Relaxed structures from a DFT study of an N vacancy near the interface of Si3N4 on the polar faces of GaN

They can include metastable forms and reference structures, such as a clean host or a free molecule. Learned potentials proposed many of the starting structures, and made any amorphous part.

A periodic cell (Ga150H42N291Si100, charge -1), relaxed in HSE06:
583
Lattice="11.0371 11.4701 0 -11.9201 11.4701 0 -0.2932 -0.2245 23.9293" pbc="T T T"
H -4.241 10.294 0.025
H 7.262 10.358 0.011
N -1.761 12.7 0.445
N 0.023 6.626 0.539
N 9.714 12.698 0.45
N -0.418 18.099 0.535
N -2.3 4.402 0.688
N -2.739 15.871 0.672
N -5.803 16.445 0.747
N 0.756 3.561 0.834
N 2.153 8.858 0.836
N -0.948 9.634 0.793
N -7.181 11.084 0.776
N 4.3 11.089 0.774
N -4.931 13.43 0.809
N 6.547 13.438 0.82
N -8.089 14.179 0.833
N 3.392 14.186 0.84
N 0.316 15.038 0.834
N 5.684 16.451 0.767
N -1.389 21.105 0.791
N 3.042 5.772 0.876
N -3.18 7.354 0.932
N -6.221 8.077 0.905
N 5.244 8.077 0.874
N -10.246 11.893 0.869
N 1.238 11.905 0.863
N 2.604 17.248 0.891
N -3.629 18.825 0.909
N 1.713 20.326 0.853
N -4.067 10.398 1.012
N 7.417 10.416 1.003
Ga -2.254 10.972 1.323
Ga 9.232 10.967 1.341
Ga -3.187 13.968 1.253
Ga 8.294 13.964 1.263
Ga -1.798 19.309 1.345
Ga 0.395 1.676 1.371
Ga -0.532 4.87 1.419
Ga 4.741 6.259 1.405
Ga 1.772 7.029 1.368
Ga -1.35 7.838 1.355
Ga 0.832 10.186 1.399
Ga -0.043 13.156 1.368
Ga -6.236 14.636 1.403
Ga 5.244 14.644 1.418
Ga -0.975 16.348 1.417
Ga -4.086 17.023 1.432
Ga 4.302 17.731 1.427
Ga 1.325 18.499 1.383
Ga 0.383 21.646 1.42
Ga 2.575 4.079 1.466
Ga -3.638 5.558 1.464
Ga 6.98 8.624 1.52
Ga -7.571 9.336 1.501
Ga 3.905 9.339 1.489
Ga -5.397 11.737 1.453
Ga 6.083 11.744 1.458
Ga -8.554 12.366 1.456
Ga 2.929 12.373 1.458
Ga 2.133 15.554 1.475
Ga -4.486 8.611 1.568
N 0.342 1.735 3.346
N -0.519 4.828 3.34
N -1.38 7.844 3.316
N -2.266 10.938 3.301
N 9.219 10.92 3.317
N -0.093 13.221 3.344
N -3.129 13.971 3.267
N 8.354 13.963 3.281
N -0.963 16.309 3.336
N -4.066 16.992 3.339
N -1.839 19.306 3.297
N 2.558 3.995 3.406
N -3.609 5.543 3.385
N 4.801 6.313 3.37
N 1.68 7.09 3.352
N 6.971 8.625 3.418
N -7.578 9.361 3.418
N 3.893 9.368 3.405
N 0.804 10.128 3.369
N -5.395 11.661 3.404
N 6.084 11.665 3.407
N -8.458 12.408 3.406
N 3.028 12.421 3.408
N -6.282 14.718 3.359
N 5.206 14.731 3.377
N 2.118 15.472 3.417
N 4.364 17.785 3.395
N 1.228 18.558 3.365
N 0.347 21.58 3.389
N -4.481 8.609 3.47
Ga 0.793 3.5 4.005
Ga -2.273 4.257 3.99
Ga 3.013 5.802 3.977
Ga -0.061 6.596 4.02
Ga -3.133 7.329 4.024
Ga 5.214 8.082 4.042
Ga 2.111 8.863 4.023
Ga -0.956 9.646 3.982
Ga -4.029 10.426 4.013
Ga 7.449 10.419 4.01
Ga -10.252 11.91 3.998
Ga 1.234 11.928 3.992
Ga -1.834 12.709 3.996
Ga 9.644 12.686 4.016
Ga -4.915 13.464 3.956
Ga 6.565 13.463 3.968
Ga -8.032 14.195 4.028
Ga 3.451 14.207 4.037
Ga 0.346 14.993 4.014
Ga -2.717 15.739 3.977
Ga -5.834 16.491 4.003
Ga 5.653 16.499 4.031
Ga 2.566 17.28 3.994
Ga -0.526 18.082 4.042
Ga -3.614 18.791 3.951
Ga 1.669 20.328 4.038
Ga -1.411 21.076 4.029
Ga -6.258 8.082 4.067
Ga -7.143 11.154 4.064
Ga 4.337 11.157 4.061
N -3.704 18.768 5.839
N -2.268 4.258 5.942
N 3.003 5.799 5.94
N -0.957 9.647 5.939
N -4.915 13.455 5.927
N 6.564 13.451 5.938
N -2.708 15.746 5.924
N -5.845 16.478 5.938
N 0.798 3.499 5.959
N -0.075 6.577 5.965
N -3.138 7.336 5.963
N -6.252 8.094 5.998
N 5.188 8.093 5.972
N -9.348 8.875 5.978
N 2.114 8.878 5.97
N -4.025 10.411 5.963
N 7.455 10.404 5.958
N -7.137 11.157 6.004
N 4.34 11.16 6.003
N -10.246 11.91 5.964
N 1.241 11.938 5.965
N -1.829 12.696 5.957
N 9.649 12.656 5.979
N -8.035 14.199 5.975
N 3.455 14.219 5.986
N 0.352 15.003 5.97
N 5.668 16.502 5.97
N 2.565 17.286 5.956
N -0.55 18.078 5.984
N -1.417 21.028 5.998
Ga 6.972 8.612 6.546
Ga -4.076 17 6.531
Ga 0.375 1.715 6.637
Ga -2.711 2.467 6.598
Ga 2.568 4.017 6.599
Ga -0.504 4.781 6.596
Ga -3.596 5.543 6.572
Ga 4.769 6.293 6.585
Ga 1.704 7.085 6.592
Ga -1.379 7.876 6.605
Ga -4.475 8.621 6.583
Ga -7.588 9.369 6.623
Ga 3.881 9.371 6.611
Ga 0.801 10.16 6.621
Ga -2.265 10.916 6.613
Ga -5.361 11.679 6.601
Ga 6.125 11.666 6.606
Ga -8.487 12.424 6.628
Ga 3.004 12.44 6.626
Ga -0.066 13.221 6.629
Ga -3.158 13.971 6.584
Ga -6.263 14.701 6.588
Ga 5.231 14.71 6.6
Ga 2.127 15.505 6.608
Ga -0.954 16.3 6.629
Ga 4.331 17.771 6.609
Ga 1.237 18.566 6.61
Ga 0.348 21.598 6.643
Ga 9.228 10.853 6.657
Ga -2.005 19.242 6.723
N -0.485 4.791 8.547
N -3.588 5.553 8.508
N 4.777 6.287 8.531
N 1.713 7.095 8.534
N -4.465 8.626 8.526
N 6.981 8.627 8.489
N 3.891 9.358 8.55
N -3.144 13.984 8.535
N -6.254 14.704 8.537
N -4.078 16.993 8.464
N 1.307 18.594 8.544
N 0.397 1.729 8.608
N -2.698 2.461 8.55
N 2.576 4.023 8.558
N -6.68 6.29 8.555
N -1.365 7.907 8.554
N -7.549 9.369 8.56
N -10.579 10.206 8.591
N 0.817 10.165 8.592
N 9.294 10.802 8.618
N -2.254 10.919 8.572
N 6.133 11.65 8.567
N -5.352 11.674 8.562
N 3.016 12.44 8.58
N -8.448 12.456 8.581
N -0.048 13.24 8.6
N 5.236 14.701 8.551
N 2.141 15.504 8.565
N -0.925 16.397 8.577
Ga -3.485 18.826 8.891
Ga -2.265 4.277 9.132
Ga -0.053 6.601 9.14
Ga -3.135 7.348 9.125
Ga -6.229 8.083 9.148
Ga 5.243 8.076 9.126
Ga -2.698 15.81 9.11
Ga -5.798 16.488 9.143
Ga -1.366 1.161 9.209
Ga 0.834 3.514 9.243
Ga -5.345 5.014 9.161
Ga 3.012 5.806 9.194
Ga -9.312 8.891 9.234
Ga 2.135 8.868 9.218
Ga -4.023 10.401 9.188
Ga 7.489 10.367 9.191
Ga 4.337 11.139 9.174
Ga -7.14 11.155 9.177
Ga -1.824 12.715 9.19
Ga 6.565 13.435 9.193
Ga -4.911 13.465 9.181
Ga -8.012 14.233 9.215
Ga 3.457 14.229 9.218
Ga 0.376 15.057 9.239
Ga 2.568 17.288 9.206
Ga -0.517 18.37 9.221
Ga -0.927 9.686 9.284
Ga -10.184 11.937 9.296
Ga 1.269 11.936 9.278
Ga -1.202 20.988 9.401
N -3.497 18.87 10.899
N -3.123 7.376 11.041
N -2.7 15.81 11.038
N -1.401 1.25 11.145
N -2.269 4.339 11.057
N -5.324 4.983 11.113
N 3.017 5.811 11.142
N -0.051 6.637 11.061
N -6.216 8.049 11.086
N 5.268 8.044 11.064
N -7.177 11.102 11.116
N 4.296 11.091 11.112
N -1.844 12.716 11.131
N -5.754 16.47 11.093
N -0.468 18.096 11.128
N 0.841 3.537 11.239
N 2.157 8.836 11.176
N -9.312 8.853 11.202
N -4.033 10.395 11.159
N 7.458 10.396 11.165
N -4.912 13.439 11.152
N 6.562 13.429 11.162
N -8 14.249 11.174
N 3.464 14.231 11.174
N 0.401 15.002 11.236
N 2.581 17.281 11.155
N -0.914 9.744 11.319
N -10.163 11.925 11.287
N 1.288 11.901 11.259
N -1.316 21.278 11.473
Ga 7.05 8.566 11.644
Ga -0.942 16.341 11.649
Ga -4.002 17.128 11.646
Ga -2.692 2.561 11.7
Ga -0.508 4.869 11.653
Ga -3.595 5.62 11.717
Ga -6.666 6.251 11.71
Ga 4.818 6.252 11.694
Ga -1.377 7.899 11.735
Ga -4.466 8.588 11.71
Ga 3.952 9.276 11.734
Ga -5.422 11.634 11.713
Ga 6.056 11.616 11.716
Ga -3.132 14.044 11.686
Ga -1.79 19.404 11.724
Ga 1.685 7.056 11.812
Ga -7.528 9.289 11.756
Ga -0.076 13.192 11.838
Ga -6.225 14.71 11.77
Ga 5.236 14.685 11.773
Ga 1.259 18.536 11.84
Ga 0.368 1.718 11.853
Ga 2.616 4.063 11.919
Ga -2.338 11.007 11.86
Ga 9.155 11.011 11.9
Ga 3.063 12.433 11.853
Ga -8.393 12.455 11.856
Ga 2.171 15.531 11.921
Ga 0.942 10.11 12
Ga -10.516 10.134 12.063
H 0.215 1.544 13.398
H 3.322 12.588 13.443
H -0.219 12.997 13.383
N -5.803 11.461 13.544
H -8.069 12.624 13.457
N -2.962 14.418 13.54
N -2.528 2.951 13.556
N -0.672 5.197 13.589
N -3.382 5.772 13.634
N -6.45 6.088 13.609
N 5.019 6.092 13.595
N -1.476 7.814 13.633
N -4.486 8.271 13.601
N 6.998 8.259 13.553
N 5.674 11.484 13.553
N -1.112 16.661 13.592
N -3.82 17.245 13.582
N -1.92 19.275 13.631
N 1.405 7.132 13.737
N 4.066 8.674 13.73
N 2.955 4.274 13.8
N -7.404 8.668 13.757
N 2.511 15.746 13.804
N 0.971 18.608 13.763
N -2.89 11.47 13.938
N -6.333 14.607 13.865
N 5.137 14.599 13.874
H -0.006 4.534 14.01
N -9.865 9.826 13.994
N 1.573 9.816 13.96
N 8.584 11.484 13.962
H -0.45 15.997 14.013
Si -2.314 4.57 14.08
H -7.194 9.601 14.137
H 4.277 9.609 14.11
H -5.366 14.854 14.099
H 6.106 14.85 14.095
Si -2.758 16.044 14.055
Si -3.511 18.876 14.131
Si -3.069 7.411 14.152
Si -5.973 7.597 14.2
Si 5.509 7.603 14.169
Si -0.212 6.833 14.264
Si -0.656 18.302 14.26
Si -7.36 16.112 14.353
Si 4.114 16.11 14.362
H 0.459 2.658 14.463
Si 2.392 8.339 14.473
H -2.152 10.977 14.487
H 9.324 10.982 14.499
H 0.017 14.125 14.462
Si 1.959 19.807 14.5
Si -4.514 11.183 14.623
Si 6.963 11.191 14.63
Si -6.334 12.795 14.553
Si 5.162 12.807 14.579
Si -3.083 13.189 14.705
Si 8.398 13.191 14.725
N 0.563 3.397 15.161
N 0.119 14.86 15.165
Si 2.185 3.908 15.27
Si -10.565 10.595 15.273
Si 0.903 10.594 15.255
N -4.667 12.847 15.271
N 6.814 12.853 15.296
Si 1.739 15.378 15.274
N -10.392 12.274 15.517
N 1.086 12.27 15.513
N -2.261 4.324 15.747
N -0.799 10.645 15.679
N -2.718 15.797 15.726
N -1.232 22.112 15.686
N -8.546 14.207 15.846
N -3.454 19.316 15.847
N -1.37 1.837 15.918
N -5.776 7.641 15.913
N 5.698 7.649 15.886
N -3.003 7.854 15.86
N -4.882 10.174 15.928
N 6.593 10.173 15.925
N -7.259 11.927 15.9
N 4.219 11.932 15.904
N -1.819 13.306 15.906
N 2.929 14.208 15.85
N -0.385 6.782 16.015
N -0.83 18.251 16.014
N -7.213 16.297 16.087
N 4.261 16.298 16.094
Si -0.854 3.458 16.174
N -8.663 8.034 16.189
N 2.811 8.04 16.164
Si -1.31 14.931 16.162
Si -0.092 0.801 16.286
Si -0.538 12.275 16.279
Si -8.89 12.646 16.281
Si 2.586 12.646 16.281
H -2.877 16.583 16.339
H -2.42 5.111 16.36
N 1.954 5.251 16.405
Si -4.434 8.587 16.438
Si 7.041 8.583 16.429
N 1.508 16.719 16.41
Si -1.667 7.578 16.899
Si -7.089 7.924 16.911
Si 4.384 7.925 16.887
N -10.18 10.027 16.914
N 1.293 10.022 16.896
Si -6.201 10.864 16.915
Si 5.275 10.862 16.913
Si -2.115 19.047 16.889
Si -7.382 14.806 16.979
Si 4.092 14.807 16.986
H -5.513 13.505 17.054
H 5.966 13.512 17.061
Si 3.451 5.389 17.201
Si 0.497 5.747 17.155
Si 3.004 16.861 17.208
Si 0.049 17.218 17.152
Si -0.358 10.197 17.298
Si -0.797 21.664 17.306
N -7.222 9.574 17.531
N 4.252 9.572 17.519
N -0.404 4.211 17.617
Si -8.956 9.158 17.606
Si 2.518 9.157 17.593
N -0.86 15.682 17.607
N -6.232 13.814 17.713
N 5.245 13.818 17.719
H -4.663 6.046 17.843
H -5.108 17.517 17.837
N -1.17 8.911 17.937
N -9.326 12.824 17.926
N 2.153 12.823 17.927
N -1.617 20.378 17.934
N -0.14 0.311 18.009
N -0.582 11.783 18.002
N -2.074 6.428 18.092
N 4.07 6.697 18.094
N 7.084 8.763 18.146
N -2.519 17.9 18.087
N 3.631 18.161 18.108
N 3.505 3.999 18.202
N -4.389 8.765 18.154
N -5.071 11.587 18.175
N 6.404 11.586 18.173
N 3.06 15.47 18.207
H -9.876 12.085 18.333
H 1.6 12.085 18.334
N 0.606 6.744 18.588
N 0.164 18.212 18.587
H -3.176 13.606 18.673
H 8.302 13.611 18.68
Si -3.544 5.989 18.798
Si -3.989 17.459 18.791
Si -4.108 10.358 18.878
Si 7.368 10.356 18.872
Si -9.24 14.195 18.937
Si 2.237 14.195 18.941
Si -1.858 15.356 19.045
N -1.824 2.206 19.123
Si -1.413 3.887 19.052
Si -6.017 12.743 19.149
N -2.268 13.674 19.12
Si 5.462 12.744 19.15
N -3.119 4.424 19.343
N -9.361 8.838 19.338
N 2.115 8.841 19.33
N -3.564 15.893 19.334
Si -1.112 0.68 19.422
Si -0.907 6.51 19.377
Si -1.551 12.152 19.419
Si -1.351 17.979 19.371
N -2.497 10.669 19.497
N 8.978 10.668 19.495
Si -1.367 9.293 19.636
Si -1.812 20.761 19.633
Si -4.973 8.122 19.717
Si 6.503 8.12 19.71
Si 4.279 6.274 19.816
Si 3.838 17.742 19.826
Si 1.606 7.261 19.936
Si 1.163 18.729 19.937
N 1.309 3.026 19.968
N -6.938 11.396 19.953
N 4.539 11.399 19.952
N 0.864 14.496 19.967
N -0.543 4.974 20.078
N -8.097 13.752 20.114
N 3.379 13.758 20.122
N -0.988 16.442 20.071
N -3.978 6.855 20.248
N -6.492 16.368 20.173
N 4.988 16.368 20.182
N -4.422 18.325 20.241
N 2.568 5.858 20.267
N -1.58 7.771 20.319
N -6.578 7.921 20.272
N 4.897 7.921 20.265
N -4.835 9.75 20.316
N 6.64 9.748 20.31
N 2.125 17.326 20.271
N -2.023 19.239 20.315
Si -4.367 4.043 20.44
N -5.52 13.946 20.358
N 5.96 13.946 20.364
Si -4.809 15.513 20.432
N -9.778 11.783 20.503
N 1.701 11.786 20.504
Si 1.13 4.653 20.613
N -0.021 9.885 20.583
Si -9.757 10.057 20.574
Si 1.723 10.06 20.57
Si 0.684 16.123 20.611
N -0.466 21.355 20.58
Si -6.693 9.736 20.8
Si 4.785 9.738 20.796
Si -8.144 12.193 20.798
Si 3.334 12.197 20.8
Si -7.022 14.827 20.751
Si 4.458 14.828 20.761
N -0.486 0.93 21.14
Si 1.133 1.595 21.052
H -0.378 10.698 21.099
N -0.926 12.399 21.137
Si 0.692 13.068 21.053
H -0.823 22.167 21.096
Si -2.786 7.367 21.469
N 0.697 7.354 21.548
H 0.153 8.215 21.499
Si -3.228 18.835 21.462
N 0.254 18.826 21.547
H -0.292 19.685 21.496
N -8.335 9.883 21.667
N 3.144 9.885 21.664
Si -4.215 10.086 21.916
Si 7.263 10.083 21.909
N 7.931 11.74 22.15
N -4.117 4.297 22.178
N -3.547 11.741 22.155
N -4.558 15.767 22.168
N 0.772 4.821 22.322
N -3.279 8.735 22.321
N 8.199 8.734 22.313
N 0.33 16.294 22.319
N -1.935 6.018 22.36
N -5.946 10.144 22.4
N 5.532 10.145 22.394
N -7.408 15.095 22.406
N 4.076 15.097 22.417
N -2.376 17.488 22.353
Si -1.671 1.249 22.511
N 1.673 2.294 22.537
N -1.36 3.025 22.527
H -4.347 12.282 22.5
H 7.127 12.284 22.479
N -7.846 12.402 22.473
N 3.633 12.405 22.475
Si -2.11 12.72 22.507
N 1.234 13.768 22.538
N -1.797 14.495 22.519
H -5.99 6.111 22.566
H 5.487 6.11 22.551
Si -0.17 6.226 22.644
Si -0.611 17.699 22.643
Si -2.512 4.389 22.843
Si -2.95 15.858 22.831
Si -6.14 16.183 22.93
Si 5.343 16.185 22.946
Si 0.376 3.344 23.043
Si -7.425 10.822 22.956
Si 4.056 10.825 22.954
Si -8.496 13.868 23.043
Si 2.984 13.871 23.049
Si -0.063 14.818 23.042
H 1.911 8.635 23.745
H -1.31 9.394 23.704
H -1.744 20.877 23.702
H -6.475 7.904 23.817
H 4.974 7.903 23.785
H -3.963 18.756 23.829
H 1.467 20.106 23.762
H -3.524 7.286 23.853
